Relaxed point defects in HfB2O5 (P21/c)

Each is one defect in a periodic cell, named by the atoms that it adds and removes. Nearby atoms may have rearranged, and its site needn't be the most stable one. Unless it was free, the lattice is the bulk crystal's, which may come from another functional.

N in place of one O atom (B32Hf16NO79, charge -1), relaxed in r2SCAN:
128
Lattice="8.7692 -6.9064 0.0033 -8.7692 -6.9064 -0.0033 0.1157 -6.9064 -8.9691" pbc="T T T"
O 1.119 -17.937 -8.691
O -3.239 -11.037 -8.712
O 1.122 -11.034 -8.689
O 5.505 -11.029 -8.686
O 1.644 -15.36 -8.468
O 6.012 -15.365 -8.466
O -2.755 -15.345 -8.481
O 1.624 -8.458 -8.473
B -6.532 -11.929 -8.262
B -2.199 -11.944 -8.292
B 2.18 -11.942 -8.284
B 6.561 -11.945 -8.287
O -7.251 -13.105 -7.649
O -2.834 -13.085 -7.618
O 1.541 -13.091 -7.616
O 5.92 -13.094 -7.626
B -2.255 -14.413 -7.47
B 2.134 -14.417 -7.466
B 6.507 -14.43 -7.472
B 2.121 -7.505 -7.484
Hf 0.125 -16.518 -7.435
O -5.232 -14.446 -7.372
O -0.837 -14.44 -7.355
Hf -4.346 -9.667 -7.42
Hf 0.096 -9.586 -7.441
Hf 4.487 -9.579 -7.437
O -0.841 -7.535 -7.356
O -1.243 -18.343 -7.257
O 3.544 -14.439 -7.339
O -1.226 -11.427 -7.254
O 3.146 -11.426 -7.255
N -5.568 -11.452 -7.238
O -2.977 -14.895 -6.215
O 1.407 -14.884 -6.197
O -2.959 -7.964 -6.19
O 1.406 -7.978 -6.204
Hf -4.371 -12.977 -6.067
O -7.768 -10.998 -6.094
O -3.335 -10.967 -6.081
O 1.015 -10.981 -6.106
O 5.395 -10.985 -6.102
Hf 4.463 -13.053 -6.018
Hf 0.068 -13.045 -6.022
B -6.312 -10.985 -6.008
B -1.934 -10.952 -5.973
B 2.43 -10.959 -5.986
B 6.811 -10.963 -5.983
Hf 0.09 -6.126 -6.027
O -1.367 -16.546 -5.841
O -5.761 -9.625 -5.792
O -1.345 -9.626 -5.828
O 3.018 -9.632 -5.838
B -2.014 -15.394 -5.183
B 2.376 -15.393 -5.155
B -1.998 -8.477 -5.168
B 2.376 -8.481 -5.173
O -1.438 -11.893 -4.976
O 2.927 -11.899 -4.989
O 7.309 -11.901 -4.984
O -5.843 -11.875 -4.928
O -0.954 -14.483 -4.777
O 3.433 -14.473 -4.759
O -0.94 -7.569 -4.763
O 3.422 -7.563 -4.779
O -3.326 -13.129 -4.215
O 1.058 -13.142 -4.21
O -3.321 -6.236 -4.198
O 1.063 -6.234 -4.195
O -7.203 -8.81 -3.974
O -2.804 -8.817 -3.983
O 1.568 -8.825 -3.994
O 5.955 -8.82 -3.992
B -2.269 -12.236 -3.811
B 2.121 -12.237 -3.81
B -2.262 -5.324 -3.805
B 2.118 -5.317 -3.787
O -2.898 -11.082 -3.132
O 1.488 -11.088 -3.133
O 5.87 -11.083 -3.132
O 1.473 -4.174 -3.112
Hf 0.029 -14.581 -2.958
B -6.704 -9.754 -2.981
B -2.305 -9.76 -2.987
B 2.076 -9.76 -2.995
B 6.453 -9.754 -2.986
Hf -4.345 -7.675 -2.956
Hf 0.049 -7.675 -2.959
Hf 4.426 -7.661 -2.981
O -5.286 -9.734 -2.865
O -0.891 -9.737 -2.865
O 3.49 -9.731 -2.887
O 7.871 -9.729 -2.869
O -1.302 -12.752 -2.773
O 3.084 -12.759 -2.785
O -1.295 -5.834 -2.769
O 3.085 -5.831 -2.752
O -3.028 -9.293 -1.716
O 1.356 -9.287 -1.723
O 5.737 -9.284 -1.722
O 1.35 -2.381 -1.709
O 0.948 -13.196 -1.629
O -3.426 -6.288 -1.619
O 0.953 -6.284 -1.61
O 5.335 -6.278 -1.619
B -2.018 -13.213 -1.503
Hf -4.37 -11.132 -1.532
Hf 0.029 -11.133 -1.516
Hf 4.393 -11.126 -1.526
B -6.404 -6.306 -1.512
B -2.01 -6.311 -1.5
B 2.371 -6.308 -1.492
Hf 0.011 -4.222 -1.526
O -5.812 -7.633 -1.353
O -1.422 -7.638 -1.36
O 2.96 -7.631 -1.359
O 7.339 -7.632 -1.347
B -6.451 -8.782 -0.685
B -2.06 -8.782 -0.682
B 2.331 -8.783 -0.691
B 6.693 -8.781 -0.673
O -1.518 -12.274 -0.504
O -5.907 -5.359 -0.542
O -1.5 -5.384 -0.497
O 2.873 -5.374 -0.49
O -5.39 -9.691 -0.287
O -1.005 -9.692 -0.28
O 3.386 -9.691 -0.318
O -1.006 -2.786 -0.288

N in place of one O atom (B32Hf16NO79, charge +1), loosely relaxed in r2SCAN:
128
Lattice="8.7692 -6.9064 0.0033 -8.7692 -6.9064 -0.0033 0.1157 -6.9064 -8.9691" pbc="T T T"
O -3.243 -11.013 -8.694
O 1.112 -11.036 -8.699
O 5.484 -11.035 -8.708
O 1.602 -15.305 -8.492
O 6.026 -15.329 -8.485
O 1.636 -8.496 -8.454
O -2.692 -15.395 -8.449
B -2.203 -11.941 -8.292
B 2.172 -11.938 -8.29
B 6.554 -11.915 -8.292
B -6.455 -12.029 -8.166
O 1.232 -17.919 -8.032
O -7.145 -13.173 -7.615
O -2.873 -13.089 -7.649
O 1.544 -13.072 -7.599
O 5.94 -13.074 -7.613
B -2.272 -14.39 -7.47
B 2.135 -14.4 -7.481
B 6.523 -14.397 -7.483
B 2.164 -7.589 -7.451
Hf -0.022 -16.318 -7.431
O 3.55 -14.425 -7.362
Hf -4.223 -9.566 -7.44
Hf 0.098 -9.607 -7.445
Hf 4.473 -9.609 -7.439
O -0.827 -7.533 -7.375
O -1.282 -18.269 -7.283
O -5.192 -14.514 -7.343
O -0.85 -14.365 -7.337
O -1.236 -11.442 -7.252
O 3.138 -11.404 -7.26
O -5.44 -11.551 -7.21
N 1.07 -17.926 -6.48
O -2.965 -14.86 -6.196
O 1.414 -14.884 -6.213
O -2.969 -7.973 -6.218
O 1.413 -8.023 -6.184
O -3.352 -10.982 -6.086
O 1.01 -10.984 -6.094
O 5.386 -10.978 -6.095
Hf 0.066 -6.179 -6.057
Hf -4.294 -13.063 -5.998
Hf 0.093 -13.009 -5.993
Hf 4.459 -13.04 -6.02
B -6.226 -10.968 -6.039
B -1.949 -10.959 -5.977
B 2.429 -10.962 -5.972
B 6.805 -10.953 -5.992
O -5.704 -9.634 -5.876
O -1.375 -16.523 -5.807
O 3.025 -9.652 -5.785
O -1.364 -9.63 -5.844
B 2.386 -15.402 -5.189
B -2.013 -8.487 -5.177
B -2.018 -15.372 -5.149
B 2.379 -8.502 -5.136
O -5.857 -11.871 -4.973
O -1.451 -11.89 -4.973
O 2.923 -11.925 -4.994
O 7.32 -11.901 -5.007
O -0.954 -14.469 -4.756
O 3.431 -14.487 -4.768
O -0.957 -7.576 -4.775
O 3.429 -7.573 -4.758
O 1.071 -13.166 -4.189
O -3.318 -13.147 -4.191
O -3.324 -6.234 -4.207
O 1.049 -6.219 -4.227
O -7.207 -8.855 -4.032
O -2.827 -8.812 -3.998
O 5.942 -8.809 -3.979
O 1.579 -8.799 -3.924
B -2.278 -12.222 -3.808
B 2.123 -12.243 -3.809
B -2.262 -5.322 -3.82
B 2.109 -5.316 -3.803
O -2.937 -11.081 -3.151
O 1.458 -11.089 -3.189
O 5.869 -11.08 -3.141
O 1.473 -4.174 -3.131
Hf 0.045 -14.6 -2.963
B -6.7 -9.752 -3.004
B -2.353 -9.76 -3.011
B 2.07 -9.787 -2.961
B 6.451 -9.755 -2.993
Hf -4.36 -7.662 -2.957
Hf 0.033 -7.644 -2.979
O -0.921 -9.771 -2.915
O -5.287 -9.712 -2.875
O 7.868 -9.727 -2.875
Hf 4.415 -7.679 -2.94
O -1.3 -12.705 -2.767
O 3.483 -9.762 -2.848
O -1.304 -5.833 -2.78
O 3.076 -5.836 -2.771
O 3.071 -12.727 -2.748
Hf -0.065 -11.136 -1.664
O 1.362 -9.421 -1.65
O -7.419 -9.266 -1.737
O -3.026 -9.293 -1.722
O 5.734 -9.291 -1.715
O 0.912 -13.164 -1.617
O -3.44 -6.272 -1.615
O 0.936 -6.278 -1.633
O 5.335 -6.28 -1.61
B -2.021 -13.209 -1.493
Hf -4.397 -11.132 -1.537
Hf 4.414 -11.113 -1.527
B -6.446 -6.279 -1.493
B -2.021 -6.302 -1.505
B 2.351 -6.315 -1.504
Hf 0.003 -4.218 -1.536
O 2.917 -7.657 -1.383
O -1.427 -7.636 -1.371
O 7.341 -7.625 -1.37
O -5.834 -7.589 -1.315
B -6.455 -8.776 -0.689
B -2.049 -8.791 -0.708
B 2.311 -8.793 -0.656
B 6.71 -8.774 -0.693
O -1.504 -12.263 -0.501
O -1.513 -5.375 -0.504
O 2.858 -5.386 -0.498
O -6.012 -5.261 -0.511
O -5.389 -9.685 -0.31
O -0.95 -9.709 -0.341
O -1.007 -2.78 -0.293
O 3.379 -9.677 -0.228

N in place of one O atom (B32Hf16NO79, charge +3, atomic moments summing to 1.6 μB), loosely relaxed in r2SCAN:
128
Lattice="8.7692 -6.9064 0.0033 -8.7692 -6.9064 -0.0033 0.1157 -6.9064 -8.9691" pbc="T T T"
O -3.263 -11.035 -8.674
O 1.111 -11.02 -8.702
O 5.44 -11.041 -8.706
O 1.094 -17.918 -8.639
O -2.773 -15.379 -8.471
O 1.643 -15.303 -8.498
O 5.999 -15.304 -8.488
O 1.604 -8.427 -8.484
B -2.197 -11.953 -8.294
B -6.617 -11.936 -8.277
B 2.171 -11.921 -8.301
B 6.519 -11.885 -8.325
Hf 0.104 -16.337 -7.68
O -7.251 -13.073 -7.575
O -2.834 -13.114 -7.628
O 1.537 -13.07 -7.633
B -2.265 -14.443 -7.469
B 2.155 -14.369 -7.473
B 6.512 -14.405 -7.468
O 5.992 -13.033 -7.54
Hf -4.23 -9.573 -7.47
Hf 0.091 -9.624 -7.462
Hf 4.428 -9.591 -7.47
B 2.107 -7.512 -7.487
O -5.241 -14.434 -7.384
O 3.562 -14.417 -7.369
O -0.84 -7.577 -7.36
O -1.341 -18.088 -7.252
O -0.846 -14.506 -7.343
O -1.235 -11.458 -7.26
O 3.139 -11.421 -7.257
O -5.642 -11.429 -7.221
O -2.962 -14.899 -6.186
O 1.449 -14.832 -6.205
O -2.988 -7.983 -6.217
O 1.411 -8.001 -6.202
Hf -4.345 -13.063 -6.1
B 6.657 -11.26 -6.067
O -3.383 -11.03 -6.109
O 1.009 -10.993 -6.099
O 5.362 -10.939 -6.055
Hf 4.403 -13.062 -6
Hf 0.119 -13.012 -6.005
N -7.807 -10.981 -5.959
B -1.96 -10.983 -5.996
B 2.425 -10.958 -5.979
Hf 0.062 -6.32 -5.987
B -6.166 -10.94 -5.933
O -1.399 -9.65 -5.87
O -5.738 -9.607 -5.831
O 3.017 -9.634 -5.829
O 0.213 -16.983 -5.508
B 2.384 -15.349 -5.156
B -2.046 -8.528 -5.181
B 2.391 -8.49 -5.158
O -5.796 -11.895 -4.952
O -1.412 -11.889 -4.986
O 2.921 -11.903 -4.983
O 7.283 -11.902 -5.028
B -2.35 -14.704 -4.841
O -0.969 -14.485 -4.756
O 3.444 -14.467 -4.763
O -0.973 -7.618 -4.762
O 3.445 -7.56 -4.781
O -3.12 -13.342 -4.317
O 1.064 -13.144 -4.189
O -3.326 -6.241 -4.208
O 1.065 -6.246 -4.21
O -2.847 -8.855 -4.011
O -7.18 -8.789 -3.983
O 1.581 -8.803 -3.971
O 5.879 -8.75 -3.925
B -2.188 -12.239 -3.816
B 2.125 -12.231 -3.793
B -2.299 -5.318 -3.792
B 2.121 -5.336 -3.783
O -2.942 -11.149 -3.208
O 5.848 -11.057 -3.168
O 1.473 -4.176 -3.157
O 1.476 -11.08 -3.145
B -6.7 -9.755 -2.99
B -2.345 -9.805 -3.033
B 2.061 -9.762 -2.984
B 6.443 -9.736 -2.99
Hf 0.062 -14.589 -2.923
O -0.927 -9.78 -2.897
O -5.291 -9.74 -2.879
O 7.855 -9.716 -2.888
Hf -4.348 -7.679 -2.942
Hf 0.028 -7.696 -2.934
Hf 4.338 -7.719 -2.89
O -1.27 -12.726 -2.757
O 3.083 -12.727 -2.752
O 3.475 -9.73 -2.845
O 3.08 -5.851 -2.769
O -1.312 -5.818 -2.789
O -3.067 -9.329 -1.749
O 1.34 -9.303 -1.707
O 5.73 -9.307 -1.695
O 5.332 -6.29 -1.652
O 1.337 -2.378 -1.729
O 0.946 -13.173 -1.602
Hf 0.015 -11.156 -1.576
Hf -4.408 -11.141 -1.561
O -3.451 -6.256 -1.623
O 0.931 -6.291 -1.625
B -2.028 -13.214 -1.493
Hf 4.399 -11.134 -1.524
B -6.404 -6.297 -1.487
B -2.036 -6.291 -1.513
B 2.339 -6.304 -1.487
Hf -0.01 -4.212 -1.54
O -5.824 -7.625 -1.358
O -1.482 -7.633 -1.391
O 7.338 -7.624 -1.353
O 2.938 -7.631 -1.336
B -6.47 -8.771 -0.695
B -2.131 -8.778 -0.735
B 2.329 -8.786 -0.692
B 6.696 -8.773 -0.688
O -1.535 -12.255 -0.487
O -5.921 -5.362 -0.469
O -1.519 -5.376 -0.509
O 2.85 -5.363 -0.511
O -1.035 -9.67 -0.371
O -5.421 -9.689 -0.299
O 3.369 -9.69 -0.261
O -1.027 -2.787 -0.288

N in place of one O atom (B32Hf16NO79, atomic moments summing to 0.7 μB), loosely relaxed in r2SCAN:
128
Lattice="8.7692 -6.9064 0.0033 -8.7692 -6.9064 -0.0033 0.1157 -6.9064 -8.9691" pbc="T T T"
O 1.127 -17.893 -8.716
O -3.26 -11.022 -8.686
O 1.121 -11.027 -8.688
O 5.51 -11.028 -8.687
O -2.755 -15.347 -8.472
O 1.631 -15.337 -8.476
O 6.022 -15.345 -8.468
O 1.629 -8.46 -8.474
B -6.593 -11.917 -8.333
B -2.204 -11.937 -8.288
B 2.182 -11.934 -8.287
B 6.571 -11.934 -8.285
N -7.235 -13.078 -7.64
O -2.846 -13.084 -7.622
O 1.545 -13.081 -7.615
O 5.935 -13.083 -7.612
B -2.254 -14.409 -7.474
B 2.134 -14.406 -7.474
B 6.521 -14.408 -7.47
B 2.135 -7.53 -7.473
Hf 0.103 -16.489 -7.448
O -0.837 -14.432 -7.355
O 3.551 -14.43 -7.355
Hf -4.277 -9.582 -7.445
Hf 0.102 -9.593 -7.435
Hf 4.484 -9.59 -7.438
O -1.237 -18.325 -7.255
O -5.212 -14.463 -7.344
O -5.633 -11.447 -7.259
O -1.237 -11.429 -7.254
O 3.147 -11.422 -7.255
O -0.83 -7.53 -7.348
O -2.968 -14.875 -6.2
O 1.416 -14.877 -6.204
O -2.97 -7.971 -6.203
O 1.418 -8.002 -6.19
O -7.76 -10.969 -6.101
O -3.376 -10.986 -6.105
O 1.013 -10.981 -6.099
O 5.396 -10.98 -6.101
Hf -4.312 -13.047 -6.016
Hf 0.076 -13.038 -6.017
Hf 4.46 -13.038 -6.017
B -6.347 -10.959 -5.99
B -1.96 -10.961 -5.985
B 2.431 -10.96 -5.981
B 6.811 -10.95 -5.983
Hf 0.054 -6.134 -5.992
O -5.749 -9.635 -5.854
O -1.369 -16.533 -5.84
O -1.373 -9.634 -5.839
O 3.029 -9.643 -5.822
B -2.003 -15.386 -5.169
B 2.382 -15.392 -5.174
B -2.011 -8.489 -5.165
B 2.381 -8.495 -5.162
O -5.844 -11.896 -4.989
O -1.458 -11.896 -4.985
O 2.927 -11.906 -4.989
O 7.305 -11.886 -4.978
O -0.944 -14.478 -4.77
O 3.443 -14.486 -4.776
O -0.955 -7.583 -4.756
O 3.438 -7.576 -4.762
O -3.32 -13.14 -4.202
O 1.061 -13.141 -4.203
O -3.319 -6.234 -4.205
O 1.066 -6.238 -4.194
O -7.192 -8.82 -3.996
O -2.821 -8.826 -3.991
O 1.577 -8.821 -3.979
O 5.961 -8.814 -3.984
B -2.261 -12.231 -3.803
B 2.124 -12.235 -3.807
B -2.266 -5.319 -3.801
B 2.124 -5.323 -3.801
O -2.899 -11.084 -3.13
O 1.492 -11.084 -3.132
O 5.87 -11.076 -3.132
O 1.485 -4.176 -3.133
Hf 0.049 -14.582 -2.955
B -6.694 -9.756 -2.996
B -2.316 -9.756 -2.989
B 2.078 -9.757 -2.984
B 6.461 -9.751 -2.986
Hf -4.344 -7.675 -2.959
Hf 4.428 -7.673 -2.951
O -5.278 -9.732 -2.874
O -0.898 -9.728 -2.873
O 3.494 -9.731 -2.862
O 7.877 -9.729 -2.866
Hf 0.048 -7.677 -2.946
O 3.089 -12.758 -2.787
O -1.294 -12.743 -2.772
O -1.296 -5.83 -2.771
O 3.091 -5.831 -2.768
O -7.41 -9.283 -1.725
O -3.034 -9.284 -1.72
O 1.357 -9.282 -1.718
O 5.744 -9.282 -1.713
O 0.958 -13.187 -1.612
O -3.432 -6.275 -1.622
O 0.955 -6.277 -1.616
O 5.343 -6.279 -1.614
B -2.01 -13.208 -1.498
Hf -4.37 -11.128 -1.531
Hf 0.015 -11.12 -1.538
Hf 4.411 -11.117 -1.531
B -6.392 -6.298 -1.514
B -2.016 -6.3 -1.502
B 2.371 -6.3 -1.497
Hf 0.019 -4.22 -1.531
O -1.43 -7.626 -1.357
O 2.96 -7.626 -1.355
O -5.804 -7.623 -1.345
O 7.351 -7.627 -1.348
B -6.443 -8.778 -0.691
B -2.068 -8.773 -0.686
B 2.323 -8.771 -0.682
B 6.712 -8.775 -0.681
O -1.509 -12.27 -0.5
O -1.516 -5.363 -0.501
O 2.871 -5.365 -0.497
O -5.893 -5.325 -0.55
O -5.387 -9.689 -0.29
O -1.011 -9.683 -0.292
O 3.387 -9.674 -0.278
O -1.002 -2.781 -0.284

N in place of one O atom (B32Hf16NO79, charge +2, atomic moments summing to 0.8 μB), loosely relaxed in r2SCAN:
128
Lattice="8.7692 -6.9064 0.0033 -8.7692 -6.9064 -0.0033 0.1157 -6.9064 -8.9691" pbc="T T T"
O -3.239 -11.001 -8.703
O 1.118 -11.034 -8.699
O 5.503 -11.033 -8.708
O 1.581 -15.307 -8.494
O 6.021 -15.318 -8.504
O 1.623 -8.468 -8.462
O -2.665 -15.416 -8.437
B -2.206 -11.938 -8.301
B 2.176 -11.94 -8.292
B 6.573 -11.914 -8.297
B -6.392 -12.067 -8.15
O 1.298 -17.864 -7.981
O -2.892 -13.088 -7.67
O -7.159 -13.135 -7.564
O 1.545 -13.071 -7.602
O 5.967 -13.068 -7.6
Hf -0.118 -16.236 -7.496
B -2.287 -14.373 -7.475
B 2.132 -14.4 -7.481
B 6.517 -14.403 -7.494
Hf -4.202 -9.557 -7.462
Hf 0.102 -9.629 -7.456
O 3.548 -14.431 -7.369
Hf 4.467 -9.615 -7.439
O -0.83 -7.56 -7.371
B 2.15 -7.584 -7.441
O -1.238 -18.262 -7.28
O -5.206 -14.508 -7.342
O -0.861 -14.327 -7.344
O -1.243 -11.449 -7.256
O 3.144 -11.411 -7.26
O -5.403 -11.571 -7.201
N 1.178 -17.724 -6.608
O 1.415 -14.873 -6.211
O -2.962 -14.848 -6.198
O -2.974 -7.982 -6.232
O 1.404 -8.031 -6.182
O -3.356 -10.98 -6.087
O 1.014 -10.989 -6.091
O 5.404 -10.978 -6.104
Hf -4.278 -13.085 -5.99
Hf 0.104 -12.994 -5.985
Hf 4.453 -13.036 -6.027
B -6.139 -10.981 -6.026
B -1.954 -10.965 -5.982
B 2.434 -10.965 -5.972
B 6.817 -10.946 -5.994
Hf -0.001 -6.259 -6.011
O -5.698 -9.635 -5.874
O -1.367 -9.637 -5.852
O -1.37 -16.513 -5.814
O 3.024 -9.653 -5.789
B 2.374 -15.388 -5.183
B -2.035 -8.512 -5.189
B -2.015 -15.364 -5.143
B 2.381 -8.505 -5.134
O -5.875 -11.893 -4.982
O -1.456 -11.892 -4.975
O 2.929 -11.927 -4.994
O 7.334 -11.901 -5.01
O -0.949 -14.465 -4.755
O 3.427 -14.484 -4.771
O -0.972 -7.594 -4.782
O 3.431 -7.579 -4.757
O -3.319 -13.153 -4.184
O 1.078 -13.166 -4.183
O -3.319 -6.237 -4.221
O 1.037 -6.227 -4.229
O -7.209 -8.86 -4.035
O -2.847 -8.822 -4.015
O 5.942 -8.81 -3.984
O 1.578 -8.797 -3.926
B -2.283 -12.224 -3.81
B 2.13 -12.242 -3.808
B -2.264 -5.326 -3.82
B 2.099 -5.325 -3.794
O 1.461 -11.086 -3.2
O -2.939 -11.083 -3.147
O 5.871 -11.084 -3.149
O 1.467 -4.179 -3.138
Hf 0.048 -14.606 -2.963
B -6.702 -9.758 -3.002
B -2.366 -9.76 -3.025
B 2.073 -9.784 -2.965
B 6.453 -9.756 -3.001
Hf -4.365 -7.664 -2.958
Hf 0.041 -7.654 -2.953
O -0.931 -9.76 -2.944
O -5.29 -9.722 -2.877
O 7.868 -9.73 -2.879
Hf 4.417 -7.682 -2.936
O -1.302 -12.704 -2.772
O 3.484 -9.762 -2.846
O -1.306 -5.843 -2.786
O 3.069 -5.847 -2.772
O 3.073 -12.717 -2.742
Hf -0.085 -11.145 -1.717
O 1.354 -9.417 -1.66
O -7.423 -9.273 -1.736
O -3.04 -9.282 -1.734
O 5.733 -9.292 -1.724
O 0.914 -13.153 -1.617
O -3.443 -6.274 -1.623
O 0.935 -6.288 -1.627
O 5.336 -6.28 -1.606
B -2.021 -13.212 -1.492
Hf -4.401 -11.136 -1.533
Hf 4.42 -11.119 -1.536
B -6.445 -6.284 -1.495
B -2.026 -6.302 -1.511
B 2.351 -6.321 -1.501
Hf 0.003 -4.219 -1.538
O 2.916 -7.663 -1.374
O -1.43 -7.637 -1.368
O 7.344 -7.627 -1.379
O -5.84 -7.595 -1.331
B -6.46 -8.773 -0.69
B -2.062 -8.793 -0.733
B 2.301 -8.796 -0.658
B 6.711 -8.774 -0.706
O -1.49 -12.271 -0.501
O -1.517 -5.374 -0.512
O 2.858 -5.387 -0.502
O -5.997 -5.288 -0.49
O -0.959 -9.722 -0.384
O -5.394 -9.683 -0.301
O -1.011 -2.781 -0.298
O 3.358 -9.692 -0.219
